Relaxed structures from a DFT study of an adlayer of atomic I on Al/Ir-terminated IrAl(110)

They can include metastable forms and reference structures, such as a clean host or a free molecule. Learned potentials proposed many of the starting structures, and made any amorphous part.

A slab (Al32I4Ir32), relaxed in rev-vdW-DF2 with the first 32 atoms held:
68
Lattice="10.4141 0 0 -3.4714 9.8185 0 0 0 22.5" pbc="T T F"
Ir 0.868 1.227 6
Al 3.471 1.227 6
Ir 6.075 1.227 6
Al 8.678 1.227 6
Al 0 3.682 6
Ir 2.603 3.682 6
Al 5.207 3.682 6
Ir 7.81 3.682 6
Ir -0.868 6.136 6
Al 1.736 6.136 6
Ir 4.339 6.136 6
Al 6.943 6.136 6
Al -1.736 8.591 6
Ir 0.868 8.591 6
Al 3.471 8.591 6
Ir 6.075 8.591 6
Al 0 0 8.126
Ir 2.603 0 8.126
Al 5.207 0 8.126
Ir 7.81 0 8.126
Ir -0.868 2.455 8.126
Al 1.736 2.455 8.126
Ir 4.339 2.455 8.126
Al 6.943 2.455 8.126
Al -1.736 4.909 8.126
Ir 0.868 4.909 8.126
Al 3.471 4.909 8.126
Ir 6.075 4.909 8.126
Ir -2.603 7.364 8.126
Al 0 7.364 8.126
Ir 2.603 7.364 8.126
Al 5.207 7.364 8.126
Ir 0.878 1.222 10.222
Al 3.479 1.224 10.248
Ir 6.085 1.221 10.218
Al 8.689 1.22 10.249
Ir 2.606 3.676 10.216
Ir 7.819 3.674 10.218
Ir -0.863 6.138 10.222
Al 1.738 6.135 10.248
Ir 4.345 6.136 10.216
Al 6.948 6.131 10.249
Ir 0.868 8.586 10.222
Ir 6.083 8.584 10.222
Al 0.005 3.68 10.288
Al 5.216 3.676 10.29
Al -1.728 8.586 10.285
Al 3.475 8.587 10.288
Ir 2.691 0.022 12.322
Ir 7.844 0.053 12.322
Ir 4.354 2.37 12.323
Ir 9.507 2.405 12.321
Ir 0.963 4.923 12.319
Ir 6.16 4.923 12.323
Ir 2.622 7.269 12.32
Ir 7.819 7.274 12.322
Al 1.679 2.494 12.423
Al -1.639 4.847 12.427
Al 3.57 4.839 12.406
Al -0.053 7.401 12.45
Al 5.151 7.404 12.423
Al -3.367 9.745 12.395
Al 1.827 9.748 12.427
Al 6.9 2.484 12.456
I 9.038 0.974 14.708
I 3.151 1.428 14.711
I 1.441 6.344 14.714
I 6.644 6.374 14.711

A slab (Al32I5Ir32), relaxed in rev-vdW-DF2 with the first 32 atoms held:
69
Lattice="10.4141 0 0 -3.4714 9.8185 0 0 0 22.5" pbc="T T F"
Ir 0.868 1.227 6
Al 3.471 1.227 6
Ir 6.075 1.227 6
Al 8.678 1.227 6
Al 0 3.682 6
Ir 2.603 3.682 6
Al 5.207 3.682 6
Ir 7.81 3.682 6
Ir -0.868 6.136 6
Al 1.736 6.136 6
Ir 4.339 6.136 6
Al 6.943 6.136 6
Al -1.736 8.591 6
Ir 0.868 8.591 6
Al 3.471 8.591 6
Ir 6.075 8.591 6
Al 0 0 8.126
Ir 2.603 0 8.126
Al 5.207 0 8.126
Ir 7.81 0 8.126
Ir -0.868 2.455 8.126
Al 1.736 2.455 8.126
Ir 4.339 2.455 8.126
Al 6.943 2.455 8.126
Al -1.736 4.909 8.126
Ir 0.868 4.909 8.126
Al 3.471 4.909 8.126
Ir 6.075 4.909 8.126
Ir -2.603 7.364 8.126
Al 0 7.364 8.126
Ir 2.603 7.364 8.126
Al 5.207 7.364 8.126
Ir 0.888 1.211 10.209
Ir 6.083 1.223 10.214
Al 8.692 1.218 10.22
Ir 2.609 3.681 10.221
Ir 7.817 3.676 10.214
Ir -0.857 6.126 10.226
Ir 4.342 6.131 10.221
Ir 0.881 8.584 10.226
Ir 6.097 8.577 10.209
Al 3.487 1.222 10.254
Al 0.007 3.681 10.268
Al 5.214 3.677 10.304
Al 1.741 6.132 10.291
Al 6.953 6.124 10.254
Al -1.711 8.574 10.283
Al 3.474 8.585 10.268
Ir 7.87 0.04 12.257
Ir 4.382 2.354 12.33
Ir 9.529 2.385 12.257
Ir 0.947 4.829 12.328
Ir 6.185 4.903 12.33
Ir -2.55 7.256 12.308
Ir 2.705 7.316 12.328
Ir -0.748 9.803 12.307
Al 1.706 2.446 12.404
Al 5.206 7.395 12.404
Al -3.341 9.727 12.39
Al 6.927 2.466 12.456
Al -1.648 4.828 12.526
Al 3.539 4.862 12.46
Al 0.03 7.343 12.465
Al 1.842 9.763 12.525
I 9.107 0.924 14.667
I 3.053 1.475 14.675
I 6.567 6.449 14.676
I 0.007 4.956 14.92
I 2.273 8.157 14.921

A slab (Al32I5Ir32), relaxed in rev-vdW-DF2 with the first 32 atoms held:
69
Lattice="10.4141 0 0 -3.4714 9.8185 0 0 0 22.5" pbc="T T F"
Ir 0.868 1.227 6
Al 3.471 1.227 6
Ir 6.075 1.227 6
Al 8.678 1.227 6
Al 0 3.682 6
Ir 2.603 3.682 6
Al 5.207 3.682 6
Ir 7.81 3.682 6
Ir -0.868 6.136 6
Al 1.736 6.136 6
Ir 4.339 6.136 6
Al 6.943 6.136 6
Al -1.736 8.591 6
Ir 0.868 8.591 6
Al 3.471 8.591 6
Ir 6.075 8.591 6
Al 0 0 8.126
Ir 2.603 0 8.126
Al 5.207 0 8.126
Ir 7.81 0 8.126
Ir -0.868 2.455 8.126
Al 1.736 2.455 8.126
Ir 4.339 2.455 8.126
Al 6.943 2.455 8.126
Al -1.736 4.909 8.126
Ir 0.868 4.909 8.126
Al 3.471 4.909 8.126
Ir 6.075 4.909 8.126
Ir -2.603 7.364 8.126
Al 0 7.364 8.126
Ir 2.603 7.364 8.126
Al 5.207 7.364 8.126
Ir 0.879 1.218 10.223
Ir 6.094 1.212 10.224
Ir 2.624 3.662 10.201
Ir 7.831 3.669 10.224
Ir -0.855 6.134 10.22
Al 1.749 6.127 10.222
Ir 4.364 6.124 10.201
Ir 0.874 8.58 10.22
Ir 6.087 8.584 10.223
Al 3.487 1.214 10.254
Al 8.693 1.217 10.292
Al 0.01 3.674 10.27
Al 5.234 3.663 10.286
Al 6.961 6.126 10.254
Al -1.727 8.585 10.303
Al 3.483 8.585 10.27
Ir 4.418 2.335 12.31
Ir -0.748 2.394 12.327
Ir 1.014 4.892 12.261
Ir 6.214 4.874 12.31
Ir -2.544 7.242 12.329
Ir 2.669 7.232 12.261
Ir 4.436 9.726 12.327
Ir -0.733 9.803 12.329
Al 1.758 2.47 12.434
Al 3.614 4.809 12.388
Al 5.2 7.337 12.434
Al 6.995 2.418 12.473
Al -1.602 4.84 12.489
Al -0.009 7.37 12.461
Al 1.846 9.715 12.49
Al -3.384 9.757 12.454
I 3.11 1.502 14.686
I 1.461 6.331 14.664
I 6.563 6.385 14.686
I 6.942 0.074 14.906
I 9.188 3.249 14.906

A slab (Al32I5Ir32), relaxed in rev-vdW-DF2 with the first 32 atoms held:
69
Lattice="10.4141 0 0 -3.4714 9.8185 0 0 0 22.5" pbc="T T F"
Ir 0.868 1.227 6
Al 3.471 1.227 6
Ir 6.075 1.227 6
Al 8.678 1.227 6
Al 0 3.682 6
Ir 2.603 3.682 6
Al 5.207 3.682 6
Ir 7.81 3.682 6
Ir -0.868 6.136 6
Al 1.736 6.136 6
Ir 4.339 6.136 6
Al 6.943 6.136 6
Al -1.736 8.591 6
Ir 0.868 8.591 6
Al 3.471 8.591 6
Ir 6.075 8.591 6
Al 0 0 8.126
Ir 2.603 0 8.126
Al 5.207 0 8.126
Ir 7.81 0 8.126
Ir -0.868 2.455 8.126
Al 1.736 2.455 8.126
Ir 4.339 2.455 8.126
Al 6.943 2.455 8.126
Al -1.736 4.909 8.126
Ir 0.868 4.909 8.126
Al 3.471 4.909 8.126
Ir 6.075 4.909 8.126
Ir -2.603 7.364 8.126
Al 0 7.364 8.126
Ir 2.603 7.364 8.126
Al 5.207 7.364 8.126
Ir 0.895 1.213 10.201
Ir 6.089 1.224 10.22
Al 8.693 1.217 10.222
Ir 2.617 3.674 10.223
Ir 7.818 3.669 10.22
Ir -0.848 6.12 10.223
Ir 4.351 6.127 10.222
Ir 0.89 8.578 10.223
Ir 6.098 8.57 10.201
Al 3.491 1.216 10.254
Al 0.013 3.674 10.27
Al 5.217 3.675 10.303
Al 1.752 6.125 10.291
Al 6.96 6.121 10.254
Al -1.706 8.57 10.286
Al 3.483 8.582 10.27
Ir -0.796 2.319 12.261
Ir 4.403 2.331 12.329
Ir 0.969 4.813 12.326
Ir 6.213 4.891 12.329
Ir -2.52 7.241 12.309
Ir 2.727 7.301 12.326
Ir -0.724 9.78 12.309
Ir 4.491 9.797 12.261
Al 1.734 2.425 12.434
Al 5.234 7.376 12.433
Al -3.324 9.714 12.39
Al 6.936 2.459 12.462
Al -1.622 4.804 12.489
Al 3.561 4.846 12.453
Al 0.056 7.324 12.473
Al 1.873 9.747 12.489
I 8.408 1.42 14.66
I 3.092 1.468 14.685
I 6.584 6.412 14.686
I -0.002 4.986 14.9
I 2.249 8.157 14.904

A slab (Al32I5Ir32), relaxed in rev-vdW-DF2 with the first 32 atoms held:
69
Lattice="10.4141 0 0 -3.4714 9.8185 0 0 0 22.5" pbc="T T F"
Ir 0.868 1.227 6
Al 3.471 1.227 6
Ir 6.075 1.227 6
Al 8.678 1.227 6
Al 0 3.682 6
Ir 2.603 3.682 6
Al 5.207 3.682 6
Ir 7.81 3.682 6
Ir -0.868 6.136 6
Al 1.736 6.136 6
Ir 4.339 6.136 6
Al 6.943 6.136 6
Al -1.736 8.591 6
Ir 0.868 8.591 6
Al 3.471 8.591 6
Ir 6.075 8.591 6
Al 0 0 8.126
Ir 2.603 0 8.126
Al 5.207 0 8.126
Ir 7.81 0 8.126
Ir -0.868 2.455 8.126
Al 1.736 2.455 8.126
Ir 4.339 2.455 8.126
Al 6.943 2.455 8.126
Al -1.736 4.909 8.126
Ir 0.868 4.909 8.126
Al 3.471 4.909 8.126
Ir 6.075 4.909 8.126
Ir -2.603 7.364 8.126
Al 0 7.364 8.126
Ir 2.603 7.364 8.126
Al 5.207 7.364 8.126
Ir 0.896 1.217 10.2
Ir 6.082 1.215 10.217
Al 8.692 1.217 10.234
Ir 2.612 3.676 10.225
Ir 7.824 3.679 10.217
Ir -0.855 6.114 10.222
Ir 4.348 6.131 10.225
Al -1.713 8.575 10.243
Ir 0.894 8.586 10.222
Ir 6.094 8.568 10.2
Al 3.492 1.217 10.296
Al 0.01 3.672 10.266
Al 5.213 3.677 10.258
Al 1.751 6.125 10.3
Al 6.959 6.12 10.296
Al 3.484 8.585 10.266
Ir -0.782 2.348 12.267
Ir 4.456 2.428 12.326
Ir 0.935 4.782 12.334
Ir 6.138 4.807 12.326
Ir -2.465 7.333 12.306
Ir 2.746 7.343 12.335
Ir -0.793 9.698 12.307
Ir 4.468 9.774 12.267
Al 1.825 2.369 12.442
Al 7.008 2.408 12.389
Al 0.129 7.272 12.397
Al 5.319 7.308 12.441
Al -3.413 9.778 12.385
Al 3.461 4.916 12.461
Al -1.713 4.869 12.557
Al 1.781 9.808 12.556
I 8.372 1.445 14.657
I 4.874 3.917 14.701
I -2.035 8.803 14.684
I -0.043 4.979 14.907
I 2.233 8.198 14.907

A slab (Al32I6Ir32), relaxed in rev-vdW-DF2 with the first 32 atoms held:
70
Lattice="10.4141 0 0 -3.4714 9.8185 0 0 0 22.5" pbc="T T F"
Ir 0.868 1.227 6
Al 3.471 1.227 6
Ir 6.075 1.227 6
Al 8.678 1.227 6
Al 0 3.682 6
Ir 2.603 3.682 6
Al 5.207 3.682 6
Ir 7.81 3.682 6
Ir -0.868 6.136 6
Al 1.736 6.136 6
Ir 4.339 6.136 6
Al 6.943 6.136 6
Al -1.736 8.591 6
Ir 0.868 8.591 6
Al 3.471 8.591 6
Ir 6.075 8.591 6
Al 0 0 8.126
Ir 2.603 0 8.126
Al 5.207 0 8.126
Ir 7.81 0 8.126
Ir -0.868 2.455 8.126
Al 1.736 2.455 8.126
Ir 4.339 2.455 8.126
Al 6.943 2.455 8.126
Al -1.736 4.909 8.126
Ir 0.868 4.909 8.126
Al 3.471 4.909 8.126
Ir 6.075 4.909 8.126
Ir -2.603 7.364 8.126
Al 0 7.364 8.126
Ir 2.603 7.364 8.126
Al 5.207 7.364 8.126
Ir 0.9 1.219 10.208
Ir 6.087 1.21 10.202
Al 8.698 1.213 10.22
Ir 2.608 3.68 10.226
Al 5.213 3.678 10.237
Ir 7.831 3.676 10.202
Ir -0.859 6.124 10.23
Ir 4.343 6.133 10.226
Ir 0.883 8.586 10.23
Ir 6.093 8.563 10.208
Al 3.485 1.221 10.272
Al 0.013 3.674 10.267
Al 1.742 6.132 10.302
Al 6.953 6.126 10.272
Al -1.711 8.574 10.288
Al 3.483 8.582 10.267
Ir -0.775 2.32 12.249
Ir 4.497 9.776 12.249
Ir 4.475 2.412 12.271
Ir 0.942 4.788 12.33
Ir 6.16 4.795 12.271
Ir -2.503 7.243 12.317
Ir 2.742 7.335 12.33
Ir -0.721 9.763 12.317
Al 7.014 2.404 12.385
Al -3.336 9.723 12.396
Al 1.812 2.403 12.541
Al -1.684 4.82 12.543
Al 3.475 4.907 12.456
Al 0.075 7.311 12.475
Al 5.281 7.309 12.541
Al 1.837 9.799 12.543
I 8.369 1.446 14.636
I 4.867 3.922 14.655
I 2.179 0.859 14.874
I -0.046 4.986 14.897
I 6.859 7.478 14.874
I 2.226 8.2 14.897

A slab (Al32I6Ir32), relaxed in rev-vdW-DF2 with the first 32 atoms held:
70
Lattice="10.4141 0 0 -3.4714 9.8185 0 0 0 22.5" pbc="T T F"
Ir 0.868 1.227 6
Al 3.471 1.227 6
Ir 6.075 1.227 6
Al 8.678 1.227 6
Al 0 3.682 6
Ir 2.603 3.682 6
Al 5.207 3.682 6
Ir 7.81 3.682 6
Ir -0.868 6.136 6
Al 1.736 6.136 6
Ir 4.339 6.136 6
Al 6.943 6.136 6
Al -1.736 8.591 6
Ir 0.868 8.591 6
Al 3.471 8.591 6
Ir 6.075 8.591 6
Al 0 0 8.126
Ir 2.603 0 8.126
Al 5.207 0 8.126
Ir 7.81 0 8.126
Ir -0.868 2.455 8.126
Al 1.736 2.455 8.126
Ir 4.339 2.455 8.126
Al 6.943 2.455 8.126
Al -1.736 4.909 8.126
Ir 0.868 4.909 8.126
Al 3.471 4.909 8.126
Ir 6.075 4.909 8.126
Ir -2.603 7.364 8.126
Al 0 7.364 8.126
Ir 2.603 7.364 8.126
Al 5.207 7.364 8.126
Ir 0.879 1.212 10.227
Ir 6.086 1.212 10.227
Ir 2.631 3.663 10.209
Ir 7.838 3.663 10.209
Ir -0.849 6.128 10.205
Al 1.75 6.127 10.229
Ir 4.358 6.128 10.205
Al 6.957 6.127 10.229
Ir 0.87 8.587 10.226
Ir 6.077 8.587 10.226
Al 3.489 1.213 10.297
Al 8.696 1.213 10.297
Al 0.021 3.667 10.261
Al 5.228 3.668 10.261
Al -1.736 8.588 10.275
Al 3.471 8.588 10.275
Ir -0.706 2.394 12.314
Ir 4.501 2.394 12.314
Ir 1.029 4.859 12.252
Ir 6.236 4.859 12.252
Ir -2.532 7.23 12.27
Ir 2.675 7.23 12.269
Ir -0.786 9.72 12.332
Ir 4.421 9.72 12.332
Al 0.003 7.331 12.434
Al 5.21 7.331 12.434
Al 1.849 2.409 12.46
Al 7.056 2.409 12.46
Al -1.594 4.837 12.478
Al 3.613 4.837 12.478
Al -3.424 9.755 12.562
Al 1.783 9.755 12.562
I 1.348 6.376 14.64
I 6.555 6.376 14.64
I 1.69 0.053 14.906
I 6.897 0.053 14.906
I 3.931 3.259 14.872
I 9.137 3.259 14.871

A slab (Al32I6Ir32), relaxed in rev-vdW-DF2 with the first 32 atoms held:
70
Lattice="10.4141 0 0 -3.4714 9.8185 0 0 0 22.5" pbc="T T F"
Ir 0.868 1.227 6
Al 3.471 1.227 6
Ir 6.075 1.227 6
Al 8.678 1.227 6
Al 0 3.682 6
Ir 2.603 3.682 6
Al 5.207 3.682 6
Ir 7.81 3.682 6
Ir -0.868 6.136 6
Al 1.736 6.136 6
Ir 4.339 6.136 6
Al 6.943 6.136 6
Al -1.736 8.591 6
Ir 0.868 8.591 6
Al 3.471 8.591 6
Ir 6.075 8.591 6
Al 0 0 8.126
Ir 2.603 0 8.126
Al 5.207 0 8.126
Ir 7.81 0 8.126
Ir -0.868 2.455 8.126
Al 1.736 2.455 8.126
Ir 4.339 2.455 8.126
Al 6.943 2.455 8.126
Al -1.736 4.909 8.126
Ir 0.868 4.909 8.126
Al 3.471 4.909 8.126
Ir 6.075 4.909 8.126
Ir -2.603 7.364 8.126
Al 0 7.364 8.126
Ir 2.603 7.364 8.126
Al 5.207 7.364 8.126
Ir 0.887 1.199 10.208
Ir 6.091 1.222 10.23
Al 0.021 3.667 10.22
Ir 2.637 3.673 10.208
Ir 7.823 3.664 10.202
Ir -0.847 6.13 10.202
Ir 4.345 6.134 10.226
Al 6.949 6.132 10.238
Ir 0.878 8.578 10.23
Ir 6.079 8.587 10.226
Al 3.496 1.209 10.288
Al 8.691 1.217 10.267
Al 5.222 3.675 10.272
Al 1.749 6.128 10.268
Al -1.724 8.58 10.272
Al 3.478 8.586 10.302
Ir -0.709 2.41 12.249
Ir 0.962 4.773 12.25
Ir 4.488 2.398 12.316
Ir 6.212 4.865 12.271
Ir -2.517 7.249 12.27
Ir 2.679 7.242 12.329
Ir -0.765 9.696 12.316
Ir 4.481 9.788 12.329
Al 1.873 2.358 12.398
Al -1.663 4.858 12.385
Al 7.046 2.434 12.545
Al 3.548 4.856 12.542
Al 0.054 7.272 12.543
Al 5.212 7.36 12.457
Al -3.394 9.761 12.54
Al 1.812 9.763 12.474
I -0.309 3.897 14.636
I 6.608 6.374 14.655
I 1.655 0.116 14.873
I 7.435 0.834 14.895
I 3.919 3.313 14.874
I 1.692 7.437 14.896

A slab (Al32I6Ir32), relaxed in rev-vdW-DF2 with the first 32 atoms held:
70
Lattice="10.4141 0 0 -3.4714 9.8185 0 0 0 22.5" pbc="T T F"
Ir 0.868 1.227 6
Al 3.471 1.227 6
Ir 6.075 1.227 6
Al 8.678 1.227 6
Al 0 3.682 6
Ir 2.603 3.682 6
Al 5.207 3.682 6
Ir 7.81 3.682 6
Ir -0.868 6.136 6
Al 1.736 6.136 6
Ir 4.339 6.136 6
Al 6.943 6.136 6
Al -1.736 8.591 6
Ir 0.868 8.591 6
Al 3.471 8.591 6
Ir 6.075 8.591 6
Al 0 0 8.126
Ir 2.603 0 8.126
Al 5.207 0 8.126
Ir 7.81 0 8.126
Ir -0.868 2.455 8.126
Al 1.736 2.455 8.126
Ir 4.339 2.455 8.126
Al 6.943 2.455 8.126
Al -1.736 4.909 8.126
Ir 0.868 4.909 8.126
Al 3.471 4.909 8.126
Ir 6.075 4.909 8.126
Ir -2.603 7.364 8.126
Al 0 7.364 8.126
Ir 2.603 7.364 8.126
Al 5.207 7.364 8.126
Ir 0.885 1.22 10.204
Al 3.484 1.218 10.229
Ir 6.093 1.219 10.205
Al 8.693 1.218 10.23
Ir 2.605 3.679 10.226
Ir 7.812 3.679 10.226
Ir -0.857 6.123 10.226
Ir 4.35 6.122 10.227
Ir 0.894 8.573 10.208
Ir 6.101 8.573 10.207
Al -0.001 3.679 10.276
Al 5.206 3.679 10.275
Al 1.753 6.124 10.297
Al 6.96 6.124 10.297
Al -1.715 8.579 10.261
Al 3.492 8.577 10.262
Ir -0.798 2.321 12.269
Ir 4.408 2.324 12.267
Ir 0.948 4.812 12.33
Ir 6.155 4.814 12.33
Ir -2.442 7.306 12.313
Ir 2.763 7.303 12.314
Ir -0.71 9.771 12.251
Ir 4.497 9.768 12.252
Al 1.738 2.425 12.437
Al 6.942 2.425 12.435
Al 0.112 7.32 12.462
Al 5.319 7.321 12.461
Al -3.335 9.745 12.484
Al 1.875 9.748 12.475
Al -1.691 4.848 12.562
Al 3.517 4.845 12.561
I 3.09 1.471 14.642
I 8.285 1.468 14.641
I -0.045 4.955 14.905
I 5.157 4.97 14.903
I 2.175 8.167 14.866
I 7.41 8.17 14.872

A slab (Al32I7Ir32), relaxed in rev-vdW-DF2 with the first 32 atoms held:
71
Lattice="10.4141 0 0 -3.4714 9.8185 0 0 0 22.5" pbc="T T F"
Ir 0.868 1.227 6
Al 3.471 1.227 6
Ir 6.075 1.227 6
Al 8.678 1.227 6
Al 0 3.682 6
Ir 2.603 3.682 6
Al 5.207 3.682 6
Ir 7.81 3.682 6
Ir -0.868 6.136 6
Al 1.736 6.136 6
Ir 4.339 6.136 6
Al 6.943 6.136 6
Al -1.736 8.591 6
Ir 0.868 8.591 6
Al 3.471 8.591 6
Ir 6.075 8.591 6
Al 0 0 8.126
Ir 2.603 0 8.126
Al 5.207 0 8.126
Ir 7.81 0 8.126
Ir -0.868 2.455 8.126
Al 1.736 2.455 8.126
Ir 4.339 2.455 8.126
Al 6.943 2.455 8.126
Al -1.736 4.909 8.126
Ir 0.868 4.909 8.126
Al 3.471 4.909 8.126
Ir 6.075 4.909 8.126
Ir -2.603 7.364 8.126
Al 0 7.364 8.126
Ir 2.603 7.364 8.126
Al 5.207 7.364 8.126
Ir 0.864 1.227 10.215
Ir 6.1 1.213 10.224
Al 0.015 3.676 10.247
Ir 2.644 3.659 10.231
Ir 7.814 3.681 10.218
Ir -0.857 6.13 10.21
Al 1.743 6.137 10.243
Ir 4.332 6.141 10.209
Al 6.944 6.136 10.231
Ir 0.847 8.598 10.232
Ir 6.069 8.594 10.223
Al 3.478 1.218 10.276
Al 8.686 1.231 10.268
Al 5.224 3.673 10.257
Al -1.747 8.586 10.265
Al 3.461 8.594 10.266
Ir 0.863 4.94 12.244
Ir 7.826 0.005 12.323
Ir -0.757 2.416 12.272
Ir 4.378 2.455 12.306
Ir 6.153 4.902 12.255
Ir 2.659 7.299 12.271
Ir 7.813 7.29 12.274
Ir -0.836 9.752 12.295
Al 5.166 7.373 12.438
Al 1.79 2.428 12.505
Al 6.991 2.455 12.531
Al -1.67 4.886 12.499
Al 3.543 4.899 12.505
Al -0.032 7.319 12.545
Al 1.753 9.798 12.49
Al -3.449 9.808 12.552
I 6.567 6.331 14.643
I 8.916 3.291 14.797
I 1.94 4.337 14.752
I 1.533 7.913 14.759
I 1.693 0.175 14.88
I 5.054 2.237 14.94
I 4.679 9.597 14.996

A slab (Al32I7Ir32), relaxed in rev-vdW-DF2 with the first 32 atoms held:
71
Lattice="10.4141 0 0 -3.4714 9.8185 0 0 0 22.5" pbc="T T F"
Ir 0.868 1.227 6
Al 3.471 1.227 6
Ir 6.075 1.227 6
Al 8.678 1.227 6
Al 0 3.682 6
Ir 2.603 3.682 6
Al 5.207 3.682 6
Ir 7.81 3.682 6
Ir -0.868 6.136 6
Al 1.736 6.136 6
Ir 4.339 6.136 6
Al 6.943 6.136 6
Al -1.736 8.591 6
Ir 0.868 8.591 6
Al 3.471 8.591 6
Ir 6.075 8.591 6
Al 0 0 8.126
Ir 2.603 0 8.126
Al 5.207 0 8.126
Ir 7.81 0 8.126
Ir -0.868 2.455 8.126
Al 1.736 2.455 8.126
Ir 4.339 2.455 8.126
Al 6.943 2.455 8.126
Al -1.736 4.909 8.126
Ir 0.868 4.909 8.126
Al 3.471 4.909 8.126
Ir 6.075 4.909 8.126
Ir -2.603 7.364 8.126
Al 0 7.364 8.126
Ir 2.603 7.364 8.126
Al 5.207 7.364 8.126
Ir 0.845 1.24 10.224
Ir 6.081 1.227 10.215
Ir 2.626 3.674 10.233
Ir 7.818 3.678 10.223
Ir -0.859 6.131 10.209
Al 1.73 6.134 10.243
Ir 4.329 6.141 10.209
Al 6.943 6.136 10.231
Ir 0.829 8.613 10.231
Al 3.458 8.595 10.247
Ir 6.074 8.591 10.218
Al 3.466 1.236 10.276
Al 8.672 1.223 10.268
Al 0.012 3.678 10.266
Al 5.22 3.685 10.265
Al -1.75 8.598 10.257
Ir 2.611 7.332 12.243
Ir 7.702 0.038 12.271
Ir 9.534 2.448 12.323
Ir 4.309 2.52 12.296
Ir 0.814 4.973 12.271
Ir 6.075 4.982 12.274
Ir 7.735 7.369 12.255
Ir -0.905 9.816 12.306
Al -1.693 4.899 12.438
Al 5.154 0.026 12.505
Al 1.72 2.475 12.492
Al 3.505 4.954 12.544
Al -0.07 7.374 12.506
Al 5.144 7.386 12.5
Al 6.896 9.816 12.527
Al 6.923 2.464 12.551
I 7.32 5.944 14.644
I 1.941 4.363 14.759
I 1.535 7.94 14.751
I 4.976 8.986 14.794
I 1.891 0.221 14.94
I 5.252 2.281 14.881
I 9.209 2.683 14.995

A slab (Al32I7Ir32), relaxed in rev-vdW-DF2 with the first 32 atoms held:
71
Lattice="10.4141 0 0 -3.4714 9.8185 0 0 0 22.5" pbc="T T F"
Ir 0.868 1.227 6
Al 3.471 1.227 6
Ir 6.075 1.227 6
Al 8.678 1.227 6
Al 0 3.682 6
Ir 2.603 3.682 6
Al 5.207 3.682 6
Ir 7.81 3.682 6
Ir -0.868 6.136 6
Al 1.736 6.136 6
Ir 4.339 6.136 6
Al 6.943 6.136 6
Al -1.736 8.591 6
Ir 0.868 8.591 6
Al 3.471 8.591 6
Ir 6.075 8.591 6
Al 0 0 8.126
Ir 2.603 0 8.126
Al 5.207 0 8.126
Ir 7.81 0 8.126
Ir -0.868 2.455 8.126
Al 1.736 2.455 8.126
Ir 4.339 2.455 8.126
Al 6.943 2.455 8.126
Al -1.736 4.909 8.126
Ir 0.868 4.909 8.126
Al 3.471 4.909 8.126
Ir 6.075 4.909 8.126
Ir -2.603 7.364 8.126
Al 0 7.364 8.126
Ir 2.603 7.364 8.126
Al 5.207 7.364 8.126
Ir 0.873 1.223 10.223
Ir 6.075 1.229 10.219
Al 8.678 1.229 10.231
Ir 2.605 3.677 10.216
Al 5.198 3.694 10.246
Ir 7.802 3.69 10.209
Ir -0.855 6.119 10.233
Al 6.941 6.143 10.243
Ir 4.304 6.166 10.232
Ir 0.847 8.609 10.224
Ir 6.082 8.585 10.209
Al 3.472 1.235 10.268
Al 0 3.67 10.265
Al 1.724 6.139 10.276
Al -1.73 8.582 10.266
Al 3.458 8.603 10.257
Ir 6.105 4.913 12.243
Ir 2.603 0.016 12.324
Ir 7.782 0.069 12.254
Ir 9.477 2.433 12.273
Ir 4.266 2.545 12.27
Ir 0.793 4.918 12.296
Ir 2.59 7.402 12.307
Ir 7.731 7.394 12.271
Al -3.45 9.782 12.437
Al 5.192 0.046 12.527
Al 1.718 2.473 12.549
Al 6.899 2.507 12.496
Al 8.645 4.863 12.547
Al 3.426 4.95 12.505
Al -0.027 7.373 12.491
Al 5.172 7.425 12.505
I 8.986 0.937 14.644
I 5.339 2.135 14.794
I 5.178 5.727 14.752
I -1.729 6.538 14.76
I 1.334 4.099 14.878
I 2.159 7.957 14.942
I 2.283 0.244 14.995

A slab (Al32I7Ir32), relaxed in rev-vdW-DF2 with the first 32 atoms held:
71
Lattice="10.4141 0 0 -3.4714 9.8185 0 0 0 22.5" pbc="T T F"
Ir 0.868 1.227 6
Al 3.471 1.227 6
Ir 6.075 1.227 6
Al 8.678 1.227 6
Al 0 3.682 6
Ir 2.603 3.682 6
Al 5.207 3.682 6
Ir 7.81 3.682 6
Ir -0.868 6.136 6
Al 1.736 6.136 6
Ir 4.339 6.136 6
Al 6.943 6.136 6
Al -1.736 8.591 6
Ir 0.868 8.591 6
Al 3.471 8.591 6
Ir 6.075 8.591 6
Al 0 0 8.126
Ir 2.603 0 8.126
Al 5.207 0 8.126
Ir 7.81 0 8.126
Ir -0.868 2.455 8.126
Al 1.736 2.455 8.126
Ir 4.339 2.455 8.126
Al 6.943 2.455 8.126
Al -1.736 4.909 8.126
Ir 0.868 4.909 8.126
Al 3.471 4.909 8.126
Ir 6.075 4.909 8.126
Ir -2.603 7.364 8.126
Al 0 7.364 8.126
Ir 2.603 7.364 8.126
Al 5.207 7.364 8.126
Ir 0.865 1.222 10.216
Ir 6.101 1.216 10.239
Al 0.014 3.678 10.232
Ir 2.619 3.673 10.202
Ir 7.803 3.681 10.207
Ir -0.863 6.138 10.207
Ir 4.332 6.141 10.203
Al 6.93 6.142 10.236
Ir 0.86 8.594 10.238
Ir 6.083 8.592 10.216
Al 3.486 1.239 10.276
Al 8.689 1.219 10.259
Al 5.199 3.696 10.271
Al 1.749 6.117 10.277
Al -1.736 8.598 10.26
Al 3.464 8.575 10.281
Ir -0.789 2.447 12.256
Ir 4.32 2.554 12.301
Ir 0.92 4.809 12.277
Ir 6.099 4.944 12.281
Ir 2.669 7.239 12.309
Ir 7.819 7.321 12.275
Ir -0.794 9.778 12.287
Ir 4.362 9.816 12.306
Al -1.733 4.903 12.365
Al 5.175 7.361 12.43
Al 1.807 2.417 12.485
Al 7 2.452 12.477
Al -0.008 7.311 12.473
Al -3.439 9.805 12.522
Al 1.777 9.809 12.495
Al 3.457 4.883 13.109
I -0.394 3.91 14.629
I 6.84 6.278 14.651
I 1.488 7.871 14.745
I 5.471 2.13 14.768
I 1.911 0.588 14.859
I 4.918 9.606 14.964
I 3.337 4.915 15.775
